Relaxed structures: P4/mmm Sr2Nb5O9(001) on I41/amd HfSiO4(110)

5 cells of Sr2Nb5O9(001) on 3 of HfSiO4(110), with [110] along [001]; the film is strained by +1.8% and −5.0% in the plane and +1.1% along its normal. The learned potential PET-MAD placed the film on the substrate, for up to three pairs of terminations. DFT then relaxed up to 6 Å on each side of the interface, with the rest of the substrate held and the rest of the film rigid, and the same atoms of each slab alone.

The interface (24 Hf, 25 Nb, 141 O, 24 Si and 10 Sr atoms), relaxed in r2SCAN+rVV10:
224
Lattice="3.2248 5.0152 0 -13.312 5.0152 0 0 0 44.8" pbc="T T F"
O -1.344 1.078 7.068
O -6.438 3.926 7.053
O -0.925 3.926 7.053
O -9.144 6.093 7.068
O -3.632 6.093 7.068
O -8.725 8.941 7.053
Si -1.143 2.507 7.85
Si -8.943 7.522 7.85
Si -3.43 7.522 7.85
Hf -10.558 5.014 8.111
Hf -5.045 5.014 8.111
Hf 0.467 5.013 8.111
O -2.492 2.213 8.802
O -5.32 2.814 8.82
O 0.192 2.814 8.82
O -10.292 7.228 8.802
O -4.78 7.228 8.802
O -7.608 7.83 8.82
O -9.127 4.593 9.506
O -3.614 4.593 9.506
O 1.898 4.593 9.506
O -11.995 5.442 9.496
O -6.482 5.442 9.496
O -0.97 5.442 9.496
Hf -3.9 2.509 10.318
Hf 1.612 2.509 10.318
Hf -6.188 7.524 10.318
Si -0.001 0.001 10.351
Si -7.801 5.016 10.351
Si -2.289 5.016 10.351
O -0.131 1.362 11.207
O -7.664 3.653 11.202
O -2.152 3.653 11.202
O -7.931 6.377 11.207
O -2.419 6.377 11.207
O -9.952 8.668 11.202
O -2.892 1.363 11.795
O -4.907 3.651 11.798
O 0.606 3.651 11.798
O -10.692 6.379 11.795
O -5.179 6.379 11.795
O -7.194 8.666 11.798
Hf -6.656 2.508 12.66
Hf -1.144 2.508 12.66
Si -10.556 5.015 12.66
Si -5.044 5.015 12.66
Si 0.469 5.015 12.66
Hf -8.944 7.523 12.66
O -11.86 4.574 13.518
O -6.348 4.574 13.518
O -0.835 4.574 13.518
O -9.252 5.457 13.518
O -3.74 5.457 13.518
O 1.773 5.457 13.518
O -5.204 2.066 14.12
O 0.308 2.066 14.12
O -2.596 2.949 14.12
O -7.491 7.081 14.12
O -10.396 7.965 14.12
O -4.883 7.965 14.12
Hf 0 0 14.979
Si -3.9 2.508 14.979
Si 1.612 2.508 14.979
Hf -7.8 5.015 14.979
Hf -2.288 5.015 14.979
Si -6.187 7.523 14.979
O -9.551 3.877 15.836
O -4.039 3.877 15.836
O 1.473 3.877 15.836
O -11.56 6.153 15.836
O -6.048 6.153 15.836
O -0.536 6.153 15.836
O -1.004 1.138 16.439
O -6.795 3.877 16.439
O -1.283 3.877 16.439
O -8.804 6.153 16.439
O -3.292 6.153 16.439
O -9.083 8.893 16.439
Si -6.656 2.508 17.297
Si -1.144 2.508 17.297
Hf -10.556 5.015 17.297
Hf -5.044 5.015 17.297
Hf 0.469 5.015 17.297
Si -8.944 7.523 17.297
O -2.448 2.066 18.155
O -5.352 2.949 18.155
O 0.16 2.949 18.155
O -10.248 7.081 18.155
O -4.735 7.081 18.155
O -7.639 7.965 18.155
O -9.104 4.574 18.757
O -3.591 4.574 18.757
O 1.921 4.574 18.757
O -12.008 5.457 18.757
O -6.496 5.457 18.757
O -0.983 5.457 18.757
Si 0 0 19.615
Hf -3.9 2.508 19.615
Hf 1.612 2.508 19.615
Si -7.8 5.015 19.615
Si -2.288 5.015 19.615
Hf -6.187 7.523 19.615
O -0.14 1.367 20.473
O -2.151 3.649 20.473
O -7.652 3.655 20.481
O -7.936 6.385 20.482
O -2.422 6.38 20.479
O -9.948 8.669 20.491
O -2.913 1.369 21.058
O -4.897 3.645 21.083
O 0.581 3.658 21.059
O -10.679 6.382 21.097
O -5.154 6.378 21.059
O -7.177 8.674 21.078
Hf -1.158 2.508 21.934
Si -10.516 5.016 21.948
Si -5.013 5.022 21.924
Si 0.424 5.019 21.91
Hf -6.641 2.516 21.951
Hf -8.927 7.526 21.966
O -11.836 4.576 22.803
O -6.317 4.617 22.799
O -0.879 4.595 22.784
O -3.701 5.437 22.786
O -9.204 5.452 22.819
O 1.742 5.452 22.752
O 0.292 2.122 23.386
O -2.573 2.84 23.437
O -4.846 7.912 23.395
O -5.226 2.132 23.485
O -7.466 7.234 23.455
O -10.379 7.869 23.482
Hf 3.184 4.998 24.097
Hf -2.284 5.014 24.24
Hf -7.718 5.083 24.229
Si -3.874 2.471 24.375
Si 1.564 2.508 24.395
Si -6.132 7.595 24.38
O 1.594 3.974 25.137
O -3.794 3.875 25.221
O -11.957 6.112 25.243
O -9.051 3.917 25.317
O -0.767 6.107 25.269
O -6.217 6.221 25.261
Sr 0.173 4.511 27.245
O -2.932 5.834 27.443
O -1.623 1.478 27.472
O -6.601 4.435 27.516
Sr -4.979 7.361 27.491
Sr -4.245 3.394 27.592
Sr -12.605 5.472 27.617
O -11.181 7.641 27.609
O -7.612 8.621 27.581
Sr -8.895 6.421 27.663
O -2.198 3.741 29.244
O -0.631 6.291 29.192
Nb -2.58 5.751 29.332
Nb -1.84 1.783 29.363
O -8.574 4.222 29.368
Nb -6.562 4.714 29.419
O -6.912 6.7 29.372
O 0.111 2.229 29.536
O 1.694 4.728 29.545
O -4.605 5.166 29.502
O -10.855 5.718 29.522
Nb -11.232 7.812 29.512
Nb -7.284 8.754 29.456
O -6.215 2.691 29.578
O -9.284 8.231 29.662
O -2.553 5.626 31.341
O -1.977 1.746 31.352
O -6.655 4.703 31.396
O -7.244 8.651 31.416
Sr -4.229 3.229 31.541
Sr -0.281 4.229 31.538
Sr -12.842 5.269 31.539
Sr -4.914 7.219 31.526
O -11.305 7.65 31.455
Sr -8.899 6.235 31.572
O 0.077 2.186 33.361
O -6.214 2.687 33.361
O -2.262 3.69 33.361
O -8.556 4.192 33.361
O 1.691 4.693 33.361
O -4.603 5.195 33.361
O -10.894 5.696 33.361
O -0.651 6.198 33.361
O -6.941 6.699 33.361
O -9.283 8.204 33.361
Nb -1.898 1.684 33.488
Nb -6.578 4.694 33.488
Nb -2.626 5.697 33.488
Nb -11.258 7.703 33.488
Nb -7.306 8.706 33.488
O -4.239 3.189 35.409
O -0.286 4.192 35.409
O -12.871 5.195 35.409
O -8.919 6.198 35.409
O -4.966 7.201 35.409
Nb 0.08 2.187 35.559
Nb -6.213 2.681 35.558
Nb -2.261 3.684 35.558
Nb -8.552 4.193 35.559
Nb 1.692 4.687 35.558
Nb -4.6 5.196 35.559
Nb -10.893 5.69 35.558
Nb -0.648 6.199 35.559
Nb -6.941 6.693 35.558
Nb -9.28 8.206 35.559
Nb -1.897 1.692 37.524
Nb -6.577 4.701 37.524
Nb -2.625 5.704 37.524
Nb -11.257 7.71 37.524
Nb -7.305 8.713 37.524
O 0.077 2.187 37.632
O -6.218 2.692 37.637
O -2.266 3.695 37.637
O -8.555 4.193 37.632
O 1.686 4.698 37.637
O -4.603 5.196 37.632
O -10.898 5.701 37.637
O -0.65 6.199 37.632
O -6.946 6.704 37.637
O -9.282 8.206 37.632

The strained slab of P4/mmm Sr2Nb5O9(001) alone (25 Nb, 45 O and 10 Sr atoms), relaxed in r2SCAN+rVV10:
80
Lattice="3.2248 5.0152 0 -13.312 5.0152 0 0 0 24" pbc="T T F"
O -6.38 5.021 6.945
O -2.661 5.481 6.935
O -11.38 7.638 6.925
O -7.215 8.507 6.928
O -1.625 1.962 6.95
Sr -4.034 3.378 7.183
Sr -0.268 4.113 7.174
Sr -12.727 5.42 7.18
Sr -8.682 6.361 7.177
Sr -4.968 7.133 7.173
O -6.095 2.747 8.703
O -0.553 6.273 8.735
O -8.439 4.199 8.803
O 1.743 4.745 8.791
O -10.71 5.763 8.81
O -9.206 8.342 8.809
Nb -1.809 1.729 8.902
Nb -6.482 4.732 8.894
Nb -2.517 5.768 8.876
Nb -11.146 7.776 8.869
Nb -7.195 8.778 8.874
O 0.187 2.184 9.034
O -2.146 3.747 9.026
O -4.507 5.266 8.995
O -6.898 6.74 9.044
O -6.519 4.633 10.848
O -2.469 5.857 10.836
O -11.11 7.772 10.836
O -7.216 8.811 10.84
O -1.875 1.645 10.854
Sr -4.149 3.224 11.078
Sr -0.185 4.239 11.061
Sr -12.778 5.242 11.074
Sr -8.819 6.242 11.069
Sr -4.874 7.253 11.064
O 0.172 2.23 12.819
O -6.119 2.731 12.819
O -2.167 3.734 12.819
O -8.46 4.236 12.819
O 1.786 4.737 12.819
O -4.508 5.239 12.819
O -10.799 5.74 12.819
O -0.556 6.242 12.819
O -6.846 6.743 12.819
O -9.188 8.248 12.819
Nb -1.803 1.729 12.946
Nb -6.483 4.738 12.946
Nb -2.531 5.741 12.946
Nb -11.163 7.747 12.946
Nb -7.21 8.75 12.946
O -4.144 3.233 14.867
O -0.191 4.236 14.867
O -12.776 5.239 14.867
O -8.823 6.242 14.867
O -4.871 7.245 14.867
Nb 0.175 2.232 15.017
Nb -6.118 2.725 15.016
Nb -2.166 3.728 15.016
Nb -8.457 4.238 15.017
Nb 1.787 4.731 15.016
Nb -4.505 5.241 15.017
Nb -10.798 5.734 15.016
Nb -0.553 6.244 15.017
Nb -6.845 6.737 15.016
Nb -9.185 8.25 15.017
Nb -1.802 1.736 16.982
Nb -6.482 4.745 16.982
Nb -2.53 5.748 16.982
Nb -11.162 7.754 16.982
Nb -7.21 8.757 16.982
O 0.172 2.232 17.09
O -6.123 2.736 17.095
O -2.171 3.739 17.095
O -8.46 4.238 17.09
O 1.781 4.742 17.095
O -4.508 5.241 17.09
O -10.803 5.745 17.095
O -0.555 6.244 17.09
O -6.851 6.748 17.095
O -9.187 8.25 17.09

The strained slab of P4/mmm Sr2Nb5O9(001) alone (25 Nb, 45 O and 10 Sr atoms), relaxed in r2SCAN+rVV10:
80
Lattice="3.2248 5.0152 0 -13.312 5.0152 0 0 0 24" pbc="T T F"
O -0.787 0.504 6.933
O -3.128 2.009 6.933
O 0.825 3.012 6.933
O -5.467 3.513 6.934
O -1.514 4.516 6.933
O -7.807 5.018 6.934
O -3.855 6.021 6.934
O -10.147 6.522 6.934
O -6.194 7.525 6.934
O -8.535 9.03 6.934
Nb -1.151 2.51 7.022
Nb -9.783 4.516 7.022
Nb -5.83 5.519 7.021
Nb -1.878 6.522 7.022
Nb -10.511 8.528 7.022
Nb -0.787 0.505 8.999
Nb -3.127 2.008 8.995
Nb 0.825 3.011 8.995
Nb -5.467 3.515 8.999
Nb -1.515 4.516 8.999
Nb -7.807 5.017 8.995
Nb -3.855 6.02 8.995
Nb -10.147 6.524 8.999
Nb -6.195 7.526 8.999
Nb -8.535 9.03 8.995
O -7.443 3.011 9.096
O -3.49 4.014 9.096
O 0.462 5.017 9.096
O -12.123 6.02 9.096
O -8.171 7.023 9.096
Nb -1.152 2.509 11.048
Nb -9.784 4.515 11.048
Nb -5.832 5.518 11.048
Nb -1.879 6.521 11.048
Nb -10.512 8.527 11.048
O -0.787 0.503 11.187
O -3.128 2.008 11.182
O 0.824 3.011 11.182
O -5.467 3.512 11.187
O -1.514 4.515 11.187
O -7.808 5.018 11.182
O -3.856 6.02 11.182
O -10.147 6.521 11.187
O -6.194 7.524 11.187
O -8.536 9.03 11.182
Sr -7.437 3.02 12.942
Sr -3.484 4.023 12.942
Sr 0.468 5.026 12.942
Sr -12.116 6.029 12.942
Sr -8.164 7.032 12.942
O -1.159 2.501 13.151
O -9.791 4.507 13.151
O -5.839 5.51 13.151
O -1.887 6.513 13.151
O -10.519 8.519 13.151
O -0.786 0.502 15.123
O -3.131 2.011 15.124
Nb -1.151 2.51 15.116
O 0.821 3.014 15.124
O -5.466 3.511 15.123
Nb -9.783 4.517 15.116
O -1.514 4.514 15.123
O -7.811 5.02 15.124
Nb -5.831 5.52 15.116
O -3.859 6.023 15.124
O -10.146 6.52 15.123
Nb -1.878 6.523 15.116
O -6.194 7.523 15.123
Nb -10.511 8.529 15.116
O -8.539 9.033 15.124
Sr -7.43 3.032 16.805
Sr -3.477 4.035 16.805
Sr 0.475 5.038 16.805
Sr -12.11 6.041 16.805
Sr -8.157 7.044 16.805
O -1.169 2.484 17.091
O -9.801 4.49 17.091
O -5.848 5.493 17.091
O -1.896 6.496 17.091
O -10.528 8.502 17.091
